Relaxed structures from a DFT study of the gas-phase ligand exchange HfF4 + SiH2Cl2 → HfClF3 + SiH2ClF

They can include metastable forms and fragments. Learned potentials proposed many of the starting structures.

The products' complex (2 Cl, 4 F, 2 H, 1 Hf and 1 Si atoms, singlet), relaxed in ωB97X-D3(BJ):
10
pbc="F F F"
Hf -0.897 -1.193 -1.037
F 0.574 -2.395 -0.903
F -2.262 -2.341 -1.675
F 0.815 0.255 -0.216
F -0.8 0.095 -2.437
Cl 2.728 2.15 0.907
Si 0.927 1.244 1.091
H 0.916 0.39 2.284
H -0.148 2.236 0.975
Cl -1.853 -0.442 1.011
